Relaxed structures: I41/amd NbBO4(100) on P6322 SrTa4O11(10-12)

3 cells of NbBO4(100) on 1 of SrTa4O11(10-12), with [010] along [1-210]; the film is strained by +0.4% and −0.2% in the plane and +0.2% along its normal. The learned potential PET-MAD placed the film on the substrate, for up to three pairs of terminations. DFT then relaxed up to 6 Å on each side of the interface, with the rest of the substrate held and the rest of the film rigid, and the same atoms of each slab alone.

The interface (36 B, 36 Nb, 254 O, 10 Sr and 40 Ta atoms), relaxed in r2SCAN+rVV10:
376
Lattice="6.2434 0 0 0 16.4144 0 0 0 51.84" pbc="T T F"
O 3.482 1.714 6.8
O 1.026 11.884 6.856
O 0.555 1.554 7.031
O 2.35 9.581 6.963
O 5.71 9.683 6.977
O 1.609 6.617 7.063
O 2.356 3.906 7.261
O 2.034 14.909 7.273
Ta 5.022 1.003 7.497
O 4.24 7.158 7.546
Ta 4.047 9.014 7.457
Sr 6.183 13.763 7.68
Ta 2.902 5.622 7.795
O 4.693 15.639 7.796
Ta 0.978 10.565 8.03
Ta 1.986 2.207 8.162
O 4.737 4.763 8.493
O 3.967 13.288 8.822
Ta 2.901 14.948 8.832
Sr 0.042 6.831 8.987
O 2.402 0.547 9.075
O 5.01 1.682 9.142
O 4.027 9.75 9.08
O 5.996 11.711 9.231
O 0.756 3.154 9.371
O 2.2 11.392 9.411
O 2.201 5.761 9.513
O 1.383 14.052 9.654
O 3.091 3.079 9.816
O 0.549 9.144 9.754
Ta 5.052 3.549 9.918
Ta 4.128 11.635 9.913
O 0.003 4.901 10.78
O 3.662 15.1 10.883
Ta 1.977 4.393 10.978
Ta 1.064 12.634 10.966
O 4.727 10.386 11.291
O 5.456 13.042 11.343
O 3.905 4.783 11.361
O 5.607 7.359 11.378
O 3.093 12.424 11.386
O 5.216 2.353 11.488
Sr 3.141 0.949 11.626
Ta 0.026 9.227 11.625
O 0.961 10.96 11.907
O 1.578 2.975 12.16
O 1.582 5.728 12.408
Ta 5.356 5.728 12.408
O 1.539 13.935 12.408
Ta 4.009 13.935 12.408
O 1.578 8.481 12.656
O 0.961 0.496 12.909
Ta 0 2.218 13.086
Sr 3.122 10.425 13.086
O 5.626 4.071 13.412
O 3.891 6.606 13.411
O 5.474 14.813 13.411
O 5.283 9.186 13.46
O 3.122 15.444 13.482
O 4.665 1.2 13.714
Ta 2.004 7.003 13.864
O 3.739 12.722 13.918
Ta 1.117 15.21 13.864
O 0 6.594 14.045
O 3.122 8.424 14.838
O 0.617 2.296 14.965
Ta 5.126 8.015 15.02
Ta 4.239 16.222 15.02
O 1.544 13.818 15.17
O 2.161 5.832 15.423
O 0 15.989 15.401
O 2.352 0.205 15.473
O 0.77 8.412 15.473
O 2.504 10.947 15.472
Sr 0 4.593 15.798
Ta 3.122 12.8 15.798
O 4.082 14.522 15.974
O 4.7 6.537 16.228
Ta 0.887 1.083 16.476
O 4.661 1.083 16.476
Ta 2.235 9.29 16.476
O 4.704 9.29 16.476
O 4.7 12.043 16.724
O 4.082 4.058 16.977
Ta 3.122 5.78 17.154
Sr 0 13.988 17.154
O 2.352 1.961 17.479
O 2.504 7.633 17.479
O 0.77 10.168 17.479
O 2.161 12.748 17.528
O 0 2.592 17.55
O 1.544 4.763 17.781
Ta 4.239 2.358 17.931
Ta 5.126 10.565 17.931
O 0.617 16.284 17.986
O 3.122 10.156 18.113
O 0 11.986 18.906
O 3.739 5.859 19.033
Ta 1.117 3.37 19.087
Ta 2.004 11.577 19.087
O 4.665 0.965 19.238
O 3.122 3.136 19.469
O 5.474 3.767 19.54
O 5.283 9.395 19.491
O 3.891 11.974 19.54
O 5.626 14.51 19.54
Sr 3.122 8.155 19.865
Ta 0 16.362 19.865
O 0.961 1.67 20.042
O 1.578 10.099 20.295
O 1.539 4.645 20.543
Ta 4.009 4.645 20.543
O 1.582 12.852 20.543
Ta 5.356 12.852 20.543
O 1.578 15.606 20.791
O 0.884 7.598 20.928
Sr 3.145 1.165 21.245
Ta 0.014 9.347 21.237
O 5.442 5.596 21.625
O 3.118 6.174 21.567
O 5.618 11.235 21.576
O 3.905 13.755 21.588
O 5.282 16.256 21.576
O 3.711 3.423 21.966
Ta 1.091 5.98 21.991
O 4.616 8.419 22.003
Ta 1.998 14.173 21.987
O 0.042 13.704 22.203
O 0.767 9.387 22.942
O 3.105 15.53 23.022
Ta 4.208 6.858 23.116
Ta 5.067 15.036 23.109
O 1.463 4.546 23.23
O 2.243 7.253 23.434
O 6.159 6.919 23.649
O 2.217 12.854 23.604
O 2.525 1.619 23.715
O 0.764 15.527 23.653
Ta 3.02 3.583 23.952
O 4.144 5.182 24.034
Sr 0.102 11.732 23.996
O 4.867 0.074 24.393
O 4.682 13.589 24.353
Ta 1.064 8.29 24.647
Ta 2.095 0.043 24.719
O 4.907 2.819 24.702
O 2.372 9.746 24.781
O 4.079 7.691 25.03
O 5.846 9.608 25.032
Ta 2.955 13.018 25.326
Sr 0.078 4.812 25.384
O 2.256 3.724 25.523
O 2.583 14.819 25.532
Ta 4.059 9.454 25.562
Ta 5.129 1.333 25.702
O 0.761 0.865 25.912
O 1.016 6.965 26.13
O 4.071 11.534 26.121
O 1.388 12.341 26.2
O 3.426 0.774 26.338
O 1.054 8.997 27.225
O 4.073 4.162 27.277
O 0.776 14.451 27.326
O 0.777 3.35 27.358
O 4.021 9.364 27.401
O 4.21 14.999 27.355
O 5.049 1.993 27.877
B 3.997 3.091 28.235
O 6.088 5.42 28.186
Nb 0.968 7.239 28.197
O 6.095 10.884 28.224
Nb 0.944 12.739 28.226
O 3.009 13.068 28.226
B 0.896 4.397 28.347
O 2.034 5.344 28.313
O 5.16 7.497 28.342
B 0.989 9.922 28.301
Nb 3.939 0.207 28.378
Nb 0.936 1.745 28.445
O 2.88 2.158 28.402
O 2.973 7.486 28.433
O 2.113 10.888 28.361
Nb 4.08 11.277 28.414
O 5.179 13.013 28.41
B 4.125 14.03 28.382
B 0.846 15.371 28.396
O 1.985 16.329 28.39
O 6.039 16.408 28.431
Nb 4.053 5.689 28.469
B 4.072 8.431 28.514
O 0.927 8.945 29.439
O 0.839 3.506 29.542
O 4.168 3.905 29.487
O 4.109 9.446 29.546
O 0.945 14.412 29.522
O 4.014 14.907 29.558
O 0.919 6.745 30.349
O 4.069 0.74 30.356
O 0.912 1.309 30.395
O 4.087 6.132 30.396
O 4.056 11.675 30.369
O 0.954 12.221 30.352
B 0.929 0.297 31.502
B 4.059 1.67 31.488
O 2.94 2.623 31.494
O 5.17 2.628 31.528
Nb 0.935 3.06 31.52
Nb 4.065 4.382 31.516
O 2.059 4.831 31.474
O 6.065 4.822 31.514
B 0.932 5.799 31.462
B 4.069 7.145 31.513
O 2.952 8.081 31.481
O 5.171 8.094 31.5
Nb 0.938 8.501 31.451
Nb 4.061 9.88 31.515
O 2.059 10.29 31.468
O 6.071 10.289 31.463
B 0.941 11.259 31.453
B 4.064 12.633 31.506
O 2.947 13.568 31.526
O 5.171 13.577 31.502
Nb 0.942 13.966 31.477
Nb 4.06 15.357 31.507
O 2.054 15.783 31.487
O 6.066 15.766 31.481
O 4.081 0.718 32.603
O 0.917 1.256 32.603
O 4.081 6.19 32.603
O 0.917 6.728 32.603
O 4.081 11.661 32.603
O 0.917 12.199 32.603
O 0.956 3.454 33.49
O 4.045 3.993 33.491
O 0.956 8.925 33.49
O 4.045 9.464 33.491
O 0.956 14.397 33.49
O 4.045 14.936 33.491
Nb 4.061 0.304 34.604
Nb 0.938 1.671 34.605
O 2.956 2.079 34.602
O 5.183 2.09 34.606
B 4.058 3.037 34.604
B 0.944 4.408 34.604
O 2.045 5.366 34.602
O 6.062 5.357 34.608
Nb 4.061 5.775 34.604
Nb 0.938 7.143 34.605
O 2.956 7.55 34.602
O 5.183 7.562 34.606
B 4.058 8.508 34.604
B 0.944 9.88 34.604
O 2.045 10.838 34.602
O 6.062 10.829 34.608
Nb 4.061 11.246 34.604
Nb 0.938 12.614 34.605
O 2.956 13.022 34.602
O 5.183 13.033 34.606
B 4.058 13.98 34.604
B 0.944 15.351 34.604
O 2.045 16.309 34.602
O 6.062 16.3 34.608
O 0.96 3.454 35.718
O 4.039 3.992 35.718
O 0.96 8.925 35.718
O 4.039 9.463 35.718
O 0.96 14.397 35.718
O 4.039 14.935 35.718
O 4.078 0.718 36.605
O 0.924 1.257 36.605
O 4.078 6.189 36.605
O 0.924 6.729 36.605
O 4.078 11.661 36.605
O 0.924 12.2 36.605
B 0.936 0.301 37.718
B 4.065 1.672 37.719
O 2.94 2.622 37.722
O 5.167 2.631 37.717
Nb 0.94 3.039 37.719
Nb 4.059 4.407 37.719
O 2.062 4.826 37.721
O 6.078 4.815 37.717
B 0.936 5.773 37.718
B 4.065 7.144 37.719
O 2.94 8.093 37.722
O 5.167 8.102 37.717
Nb 0.94 8.511 37.719
Nb 4.059 9.878 37.719
O 2.062 10.298 37.721
O 6.078 10.286 37.717
B 0.936 11.244 37.718
B 4.065 12.615 37.719
O 2.94 13.564 37.722
O 5.167 13.573 37.717
Nb 0.94 13.982 37.719
Nb 4.059 15.35 37.719
O 2.062 15.769 37.721
O 6.078 15.758 37.717
O 4.081 0.718 38.833
O 0.917 1.256 38.833
O 4.081 6.19 38.833
O 0.917 6.728 38.833
O 4.081 11.661 38.833
O 0.917 12.199 38.833
O 0.956 3.454 39.719
O 4.045 3.993 39.72
O 0.956 8.925 39.719
O 4.045 9.464 39.72
O 0.956 14.397 39.719
O 4.045 14.936 39.72
Nb 4.062 0.315 40.83
Nb 0.938 1.66 40.831
O 2.948 2.09 40.825
O 5.177 2.097 40.824
B 4.058 3.042 40.829
B 0.945 4.405 40.828
O 2.055 5.356 40.824
O 6.069 5.35 40.824
Nb 4.062 5.786 40.83
Nb 0.938 7.132 40.831
O 2.948 7.561 40.825
O 5.177 7.569 40.824
B 4.058 8.513 40.829
B 0.945 9.877 40.828
O 2.055 10.828 40.824
O 6.069 10.822 40.824
Nb 4.062 11.258 40.83
Nb 0.938 12.603 40.831
O 2.948 13.033 40.825
O 5.177 13.04 40.824
B 4.058 13.985 40.829
B 0.945 15.348 40.828
O 2.055 16.299 40.824
O 6.069 16.293 40.824
O 0.941 3.434 41.948
O 4.058 4.013 41.949
O 0.941 8.905 41.948
O 4.058 9.484 41.949
O 0.941 14.377 41.948
O 4.058 14.956 41.949
O 4.061 0.77 42.806
O 0.939 1.206 42.806
O 4.061 6.242 42.806
O 0.939 6.678 42.806
O 4.061 11.713 42.806
O 0.939 12.149 42.806
Nb 0.94 2.953 43.91
Nb 4.061 4.495 43.912
Nb 0.94 8.425 43.91
Nb 4.061 9.967 43.912
Nb 0.94 13.896 43.91
Nb 4.061 15.438 43.912
B 0.94 0.322 44.062
B 4.063 1.654 44.061
O 2.975 2.66 44.084
O 5.151 2.66 44.082
O 2.029 4.787 44.082
O 6.096 4.786 44.082
B 0.94 5.794 44.062
B 4.063 7.126 44.061
O 2.975 8.132 44.084
O 5.151 8.131 44.082
O 2.029 10.258 44.082
O 6.096 10.257 44.082
B 0.94 11.265 44.062
B 4.063 12.597 44.061
O 2.975 13.603 44.084
O 5.151 13.603 44.082
O 2.029 15.729 44.082
O 6.096 15.729 44.082
O 4.061 0.589 45.032
O 0.939 1.386 45.032
O 4.061 6.061 45.032
O 0.939 6.857 45.032
O 4.061 11.532 45.032
O 0.939 12.329 45.032

The strained slab of I41/amd NbBO4(100) alone (36 B, 36 Nb and 144 O atoms), relaxed in r2SCAN+rVV10:
216
Lattice="6.2434 0 0 0 16.4144 0 0 0 32" pbc="T T F"
O 0.941 3.343 7.144
O 4.064 4.15 7.144
O 0.941 8.815 7.144
O 4.064 9.622 7.144
O 0.941 14.286 7.144
O 4.064 15.093 7.144
O 2.978 2.067 8.073
O 5.149 2.068 8.078
B 4.063 3.079 8.11
B 0.942 4.415 8.11
O 2.027 5.427 8.073
O 6.1 5.426 8.078
O 2.978 7.538 8.073
O 5.149 7.539 8.078
B 4.063 8.55 8.11
B 0.942 9.886 8.11
O 2.027 10.898 8.073
O 6.1 10.897 8.078
O 2.978 13.01 8.073
O 5.149 13.011 8.078
B 4.063 14.022 8.11
B 0.942 15.358 8.11
O 2.027 16.37 8.073
O 6.1 16.369 8.078
Nb 4.063 0.25 8.25
Nb 0.942 1.772 8.25
Nb 4.063 5.721 8.25
Nb 0.942 7.244 8.251
Nb 4.063 11.193 8.25
Nb 0.942 12.715 8.25
O 0.946 3.533 9.357
O 4.059 3.961 9.357
O 0.946 9.005 9.357
O 4.059 9.432 9.357
O 0.946 14.476 9.357
O 4.059 14.903 9.357
O 4.063 0.716 10.213
O 0.941 1.306 10.213
O 4.063 6.188 10.213
O 0.941 6.778 10.213
O 4.063 11.659 10.213
O 0.941 12.249 10.213
B 0.937 0.329 11.336
B 4.067 1.694 11.336
O 2.946 2.638 11.34
O 5.179 2.646 11.333
Nb 0.943 3.075 11.333
Nb 4.062 4.419 11.333
O 6.069 4.848 11.333
O 2.058 4.856 11.34
B 0.937 5.8 11.336
B 4.067 7.166 11.336
O 2.946 8.11 11.34
O 5.179 8.118 11.333
Nb 0.943 8.547 11.333
Nb 4.062 9.89 11.333
O 2.058 10.328 11.34
O 6.069 10.319 11.333
B 0.937 11.272 11.336
B 4.067 12.637 11.336
O 2.946 13.581 11.34
O 5.179 13.589 11.333
Nb 0.943 14.018 11.333
Nb 4.062 15.362 11.333
O 2.058 15.799 11.34
O 6.069 15.791 11.333
O 4.084 0.742 12.442
O 0.92 1.28 12.442
O 4.084 6.214 12.442
O 0.92 6.752 12.442
O 4.084 11.685 12.442
O 0.92 12.223 12.442
O 0.959 3.478 13.329
O 4.048 4.017 13.329
O 0.959 8.949 13.329
O 4.048 9.488 13.329
O 0.959 14.421 13.329
O 4.048 14.96 13.329
Nb 4.064 0.328 14.443
Nb 0.94 1.695 14.443
O 2.959 2.103 14.441
O 5.186 2.114 14.445
B 4.061 3.061 14.443
B 0.946 4.432 14.443
O 2.047 5.39 14.441
O 6.065 5.381 14.447
Nb 4.064 5.799 14.443
Nb 0.94 7.167 14.443
O 2.959 7.574 14.441
O 5.186 7.586 14.445
B 4.061 8.533 14.443
B 0.946 9.904 14.443
O 2.047 10.862 14.441
O 6.065 10.853 14.447
Nb 4.064 11.271 14.443
Nb 0.94 12.638 14.443
O 2.959 13.046 14.441
O 5.186 13.057 14.445
B 4.061 14.004 14.443
B 0.946 15.375 14.443
O 2.047 16.333 14.441
O 6.065 16.324 14.447
O 0.962 3.478 15.557
O 4.042 4.016 15.557
O 0.962 8.95 15.557
O 4.042 9.488 15.557
O 0.962 14.421 15.557
O 4.042 14.959 15.557
O 4.08 0.742 16.444
O 0.926 1.281 16.444
O 4.08 6.214 16.444
O 0.926 6.753 16.444
O 4.08 11.685 16.444
O 0.926 12.224 16.444
B 0.939 0.325 17.557
B 4.068 1.697 17.558
O 2.943 2.646 17.561
O 5.169 2.655 17.556
Nb 0.942 3.063 17.558
Nb 4.062 4.431 17.558
O 6.08 4.839 17.555
O 2.064 4.85 17.56
B 0.939 5.797 17.557
B 4.068 7.168 17.558
O 2.943 8.117 17.561
O 5.169 8.126 17.556
Nb 0.942 8.535 17.558
Nb 4.062 9.902 17.558
O 2.064 10.322 17.56
O 6.08 10.31 17.555
B 0.939 11.268 17.557
B 4.068 12.639 17.558
O 2.943 13.589 17.561
O 5.169 13.598 17.556
Nb 0.942 14.006 17.558
Nb 4.062 15.374 17.558
O 2.064 15.793 17.56
O 6.08 15.782 17.555
O 4.084 0.742 18.671
O 0.92 1.28 18.672
O 4.084 6.214 18.671
O 0.92 6.752 18.672
O 4.084 11.685 18.671
O 0.92 12.223 18.672
O 0.959 3.478 19.558
O 4.048 4.017 19.559
O 0.959 8.949 19.558
O 4.048 9.488 19.559
O 0.959 14.421 19.558
O 4.048 14.96 19.559
Nb 4.065 0.339 20.669
Nb 0.94 1.684 20.669
O 2.95 2.114 20.664
O 5.18 2.121 20.662
B 4.061 3.066 20.667
B 0.947 4.43 20.666
O 2.057 5.38 20.663
O 6.072 5.374 20.663
Nb 4.065 5.81 20.669
Nb 0.94 7.156 20.669
O 2.95 7.585 20.664
O 5.18 7.593 20.662
B 4.061 8.537 20.667
B 0.947 9.901 20.666
O 6.072 10.846 20.663
O 2.057 10.852 20.663
Nb 4.065 11.282 20.669
Nb 0.94 12.627 20.669
O 2.95 13.057 20.664
O 5.18 13.064 20.662
B 4.061 14.009 20.667
B 0.947 15.373 20.666
O 2.057 16.323 20.663
O 6.072 16.317 20.663
O 0.944 3.458 21.787
O 4.06 4.037 21.788
O 0.944 8.929 21.787
O 4.06 9.508 21.788
O 0.944 14.401 21.787
O 4.06 14.98 21.788
O 4.064 0.794 22.645
O 0.941 1.231 22.645
O 4.064 6.266 22.645
O 0.941 6.702 22.645
O 4.064 11.737 22.645
O 0.941 12.174 22.645
Nb 0.942 2.977 23.749
Nb 0.942 8.449 23.749
Nb 0.942 13.92 23.749
Nb 4.064 4.519 23.75
Nb 4.064 9.991 23.75
Nb 4.064 15.462 23.75
B 0.942 0.346 23.9
B 4.065 1.679 23.9
O 2.977 2.684 23.923
O 5.153 2.684 23.921
O 2.032 4.811 23.921
O 6.098 4.81 23.921
B 0.942 5.818 23.9
B 4.065 7.15 23.9
O 2.977 8.156 23.923
O 5.153 8.155 23.921
O 2.032 10.282 23.921
O 6.098 10.281 23.921
B 0.942 11.289 23.9
B 4.065 12.621 23.9
O 2.977 13.627 23.923
O 5.153 13.627 23.921
O 2.032 15.754 23.921
O 6.098 15.753 23.921
O 4.064 0.613 24.871
O 0.942 1.41 24.871
O 4.064 6.085 24.871
O 0.942 6.881 24.871
O 4.064 11.556 24.871
O 0.942 12.353 24.871

The interface (36 B, 36 Nb, 254 O, 10 Sr and 40 Ta atoms), relaxed in r2SCAN+rVV10:
376
Lattice="6.2434 0 0 0 16.4144 0 0 0 53.76" pbc="T T F"
O 3.864 9.613 6.841
O 0.733 11.41 8.229
O 3.58 1.838 8.252
O 0.611 1.587 8.386
O 2.278 4.043 8.529
O 3.609 6.906 8.471
Ta 3.953 9.03 8.455
O 2.083 14.933 8.682
O 5.861 8.655 8.848
Ta 5.105 0.985 8.886
Sr 0.058 13.535 8.942
O 4.805 15.632 9.093
O 2.187 9.122 9.231
Ta 3.28 5.357 9.352
Ta 2.048 2.199 9.518
Ta 0.67 10.238 9.574
O 4.473 10.561 9.603
O 5.008 4.799 9.836
O 4.048 13.358 10.201
Ta 2.95 14.908 10.256
Sr 0.156 6.996 10.446
O 2.447 0.639 10.456
O 5.133 1.622 10.561
O 0.847 3.15 10.814
O 2.233 11.294 10.818
O 6.156 11.804 10.832
O 2.248 5.792 10.86
O 3.209 3.252 10.991
O 1.429 14.084 11.044
Ta 4.108 11.622 11.184
Ta 5.164 3.454 11.381
O 0.549 9.102 11.365
O 0.023 4.877 12.195
Ta 1.077 12.605 12.313
O 3.678 15.149 12.282
Ta 2.001 4.426 12.403
O 4.603 10.231 12.505
O 3.91 4.752 12.772
O 5.609 7.312 12.822
O 3.087 12.451 12.758
O 5.162 2.345 12.898
O 5.481 13.072 12.86
Sr 3.109 0.87 13.099
Ta 6.234 9.302 13.121
O 0.961 10.96 13.329
O 1.578 2.975 13.582
O 1.582 5.728 13.83
Ta 5.356 5.728 13.83
O 1.539 13.935 13.83
Ta 4.009 13.935 13.83
O 1.578 8.481 14.078
O 0.961 0.496 14.332
Ta 0 2.218 14.508
Sr 3.122 10.425 14.508
O 5.626 4.071 14.834
O 3.891 6.606 14.833
O 5.474 14.813 14.833
O 5.283 9.186 14.883
O 3.122 15.444 14.905
O 4.665 1.2 15.136
Ta 2.004 7.003 15.286
O 3.739 12.722 15.341
Ta 1.117 15.21 15.286
O 0 6.594 15.468
O 3.122 8.424 16.261
O 0.617 2.296 16.388
Ta 5.126 8.015 16.442
Ta 4.239 16.222 16.442
O 1.544 13.818 16.592
O 2.161 5.832 16.846
O 0 15.989 16.824
O 2.352 0.205 16.895
O 0.77 8.412 16.895
O 2.504 10.947 16.894
Sr 0 4.593 17.22
Ta 3.122 12.8 17.22
O 4.082 14.522 17.397
O 4.7 6.537 17.65
Ta 0.887 1.083 17.898
O 4.661 1.083 17.898
Ta 2.235 9.29 17.898
O 4.704 9.29 17.898
O 4.7 12.043 18.146
O 4.082 4.058 18.399
Ta 3.122 5.78 18.576
Sr 0 13.988 18.576
O 2.352 1.961 18.901
O 2.504 7.633 18.902
O 0.77 10.168 18.901
O 0 2.592 18.973
O 2.161 12.748 18.951
O 1.544 4.763 19.204
Ta 4.239 2.358 19.354
Ta 5.126 10.565 19.354
O 0.617 16.284 19.408
O 3.122 10.156 19.535
O 0 11.986 20.328
Ta 1.117 3.37 20.51
O 3.739 5.859 20.455
Ta 2.004 11.577 20.51
O 4.665 0.965 20.66
O 3.122 3.136 20.891
O 5.283 9.395 20.913
O 5.474 3.767 20.963
O 3.891 11.974 20.963
O 5.626 14.51 20.962
Sr 3.122 8.155 21.288
Ta 0 16.362 21.288
O 0.961 1.67 21.464
O 1.578 10.099 21.718
O 1.539 4.645 21.966
Ta 4.009 4.645 21.966
O 1.582 12.852 21.966
Ta 5.356 12.852 21.966
O 1.578 15.606 22.214
O 0.952 7.594 22.447
Sr 3.115 1.269 22.645
Ta 6.24 9.272 22.649
O 3.902 13.789 22.94
O 3.104 6.149 23.017
O 5.615 11.214 22.977
O 5.234 16.357 23.022
O 5.463 5.567 23.051
O 4.663 8.276 23.251
Ta 2.005 14.16 23.369
O 3.737 3.458 23.457
Ta 1.127 5.941 23.518
O 0.033 13.71 23.581
O 0.595 9.363 24.481
Ta 5.245 15.163 24.494
Ta 4.212 6.847 24.566
O 1.519 4.443 24.714
O 3.158 15.212 24.699
O 2.167 12.734 24.846
O 2.293 7.195 25.013
O 0.819 15.54 24.972
O 2.666 1.54 25.082
O 6.24 6.666 25.11
Sr 0.121 11.566 25.29
Ta 3.03 3.543 25.513
O 4.105 5.17 25.607
O 5.039 13.607 25.802
O 4.647 8.219 25.898
O 4.726 16.302 26.02
Ta 2.284 0.069 26.238
Ta 0.736 8.292 26.183
Ta 3.277 13.234 26.264
O 4.868 2.728 26.636
O 2.299 9.357 26.574
Sr 0.073 4.848 26.939
O 0.689 0.828 26.963
O 5.956 9.895 26.95
O 3.636 11.607 27.03
O 2.134 3.493 27.052
O 2.425 14.601 27.179
Ta 4.061 9.525 27.27
Ta 5.101 1.099 27.409
O 3.186 0.907 27.688
O 0.817 7.384 27.904
O 4.085 7.98 28.354
O 1.08 5.197 29.116
O 4.181 10.242 29.147
O 4.23 15.492 29.143
O 4.266 4.6 29.185
O 1.125 10.924 29.198
O 1.171 16.296 29.247
O 5.247 1.222 29.589
Nb 1.068 6.992 29.988
B 4.199 0.13 30.114
O 2.167 8.818 30.117
O 6.205 8.847 30.12
O 0.052 14.24 30.071
O 0.05 3.228 30.157
O 2.234 3.295 30.21
B 1.112 4.298 30.204
B 4.213 5.666 30.214
O 3.076 6.587 30.227
O 5.32 6.621 30.215
Nb 4.201 8.427 30.218
B 1.08 9.802 30.164
B 4.217 11.177 30.223
O 3.145 12.187 30.202
O 5.311 12.168 30.175
B 1.124 15.247 30.214
O 3.158 1.145 30.326
Nb 1.191 1.476 30.318
Nb 4.217 3.04 30.292
Nb 1.125 12.454 30.327
Nb 4.257 13.936 30.336
O 2.23 14.289 30.269
O 1.077 5.231 31.34
O 4.247 4.74 31.401
O 4.212 10.235 31.36
O 1.085 10.695 31.397
O 4.394 15.755 31.355
O 1.003 16.158 31.424
O 4.308 2.524 32.231
O 1.094 7.443 32.217
O 1.081 1.946 32.254
O 4.212 7.997 32.253
O 1.085 12.913 32.266
O 4.257 13.522 32.266
O 3.125 0.625 33.338
O 2.236 3.882 33.324
Nb 1.11 5.703 33.303
B 1.104 8.387 33.325
Nb 4.224 9.77 33.344
Nb 1.11 0.199 33.396
O 5.352 0.627 33.419
B 4.242 1.579 33.374
B 1.115 2.961 33.372
O 0 3.892 33.367
Nb 4.242 4.326 33.386
O 3.12 6.079 33.37
O 5.338 6.093 33.381
B 4.221 7.048 33.36
O 2.215 9.369 33.357
O 6.229 9.358 33.366
Nb 1.101 11.122 33.378
O 3.111 11.572 33.35
O 5.34 11.57 33.367
B 4.227 12.503 33.387
B 1.115 13.883 33.383
O 2.232 14.842 33.351
O 6.24 14.833 33.406
Nb 4.245 15.278 33.385
O 1.13 1.99 34.476
O 4.21 2.528 34.476
O 1.13 7.462 34.476
O 4.21 8 34.476
O 1.13 12.933 34.476
O 4.21 13.471 34.476
O 4.249 4.726 35.363
O 1.094 5.265 35.364
O 4.249 10.197 35.363
O 1.094 10.736 35.364
O 4.249 15.669 35.363
O 1.094 16.208 35.364
B 4.236 0.209 36.477
O 3.111 1.158 36.481
O 5.337 1.167 36.475
Nb 1.11 1.575 36.477
Nb 4.23 2.943 36.477
O 0.005 3.351 36.475
O 2.232 3.362 36.479
B 1.107 4.309 36.476
B 4.236 5.68 36.477
O 3.111 6.629 36.481
O 5.337 6.638 36.475
Nb 1.11 7.047 36.477
Nb 4.23 8.415 36.477
O 0.005 8.822 36.475
O 2.232 8.834 36.479
B 1.107 9.78 36.476
B 4.236 11.152 36.477
O 3.111 12.101 36.481
O 5.337 12.11 36.475
Nb 1.11 12.518 36.477
Nb 4.23 13.886 36.477
O 0.005 14.294 36.475
O 2.232 14.305 36.479
B 1.107 15.252 36.476
O 4.252 4.726 37.59
O 1.088 5.264 37.591
O 4.252 10.197 37.59
O 1.088 10.735 37.591
O 4.252 15.669 37.59
O 1.088 16.207 37.591
O 1.127 1.99 38.477
O 4.216 2.529 38.478
O 1.127 7.462 38.477
O 4.216 8.001 38.478
O 1.127 12.933 38.477
O 4.216 13.472 38.478
Nb 1.109 0.207 39.592
O 3.127 0.615 39.589
O 5.354 0.627 39.593
B 4.229 1.573 39.591
B 1.115 2.944 39.592
O 2.216 3.902 39.59
O 6.233 3.893 39.595
Nb 4.232 4.311 39.592
Nb 1.109 5.679 39.592
O 3.127 6.087 39.589
O 5.354 6.098 39.593
B 4.229 7.045 39.591
B 1.115 8.416 39.592
O 2.216 9.374 39.59
O 6.233 9.365 39.595
Nb 4.232 9.783 39.592
Nb 1.109 11.15 39.592
O 3.127 11.558 39.589
O 5.354 11.569 39.593
B 4.229 12.516 39.591
B 1.115 13.887 39.592
O 2.216 14.845 39.59
O 6.233 14.836 39.595
Nb 4.232 15.254 39.592
O 1.13 1.99 40.705
O 4.21 2.528 40.706
O 1.13 7.462 40.705
O 4.21 8 40.706
O 1.13 12.933 40.705
O 4.21 13.471 40.706
O 4.249 4.726 41.592
O 1.094 5.265 41.593
O 4.249 10.197 41.592
O 1.094 10.736 41.593
O 4.249 15.669 41.592
O 1.094 16.208 41.593
B 4.237 0.206 42.7
O 3.118 1.151 42.697
O 5.347 1.157 42.697
Nb 1.112 1.587 42.703
Nb 4.231 2.932 42.703
O 2.226 3.369 42.696
O 6.24 3.361 42.698
B 1.107 4.314 42.701
B 4.237 5.678 42.7
O 3.118 6.622 42.697
O 5.347 6.628 42.697
Nb 1.112 7.058 42.703
Nb 4.231 8.404 42.703
O 2.226 8.84 42.696
O 6.24 8.833 42.698
B 1.107 9.785 42.701
B 4.237 11.149 42.7
O 3.118 12.094 42.697
O 5.347 12.1 42.697
Nb 1.112 12.53 42.703
Nb 4.231 13.875 42.703
O 2.226 14.312 42.696
O 6.24 14.304 42.698
B 1.107 15.256 42.701
O 4.234 4.706 43.821
O 1.107 5.285 43.822
O 4.234 10.177 43.821
O 1.107 10.756 43.822
O 4.234 15.649 43.821
O 1.107 16.228 43.822
O 1.11 2.042 44.679
O 4.231 2.478 44.679
O 1.11 7.513 44.679
O 4.231 7.95 44.679
O 1.11 12.985 44.679
O 4.231 13.421 44.679
Nb 1.11 0.296 45.784
Nb 4.232 4.225 45.783
Nb 1.11 5.767 45.784
Nb 4.232 9.697 45.783
Nb 1.11 11.239 45.784
Nb 4.232 15.168 45.783
B 4.232 1.594 45.934
B 1.112 2.926 45.934
B 4.232 7.066 45.934
B 1.112 8.398 45.934
B 4.232 12.537 45.934
B 1.112 13.869 45.934
O 3.145 0.586 45.954
O 5.322 0.587 45.955
O 0.024 3.932 45.957
O 2.2 3.932 45.955
O 3.145 6.058 45.954
O 5.322 6.059 45.955
O 0.024 9.404 45.957
O 2.2 9.403 45.955
O 3.145 11.529 45.954
O 5.322 11.53 45.955
O 0.024 14.875 45.957
O 2.2 14.874 45.955
O 1.11 1.861 46.905
O 4.232 2.658 46.905
O 1.11 7.332 46.905
O 4.232 8.129 46.905
O 1.11 12.804 46.905
O 4.232 13.6 46.905
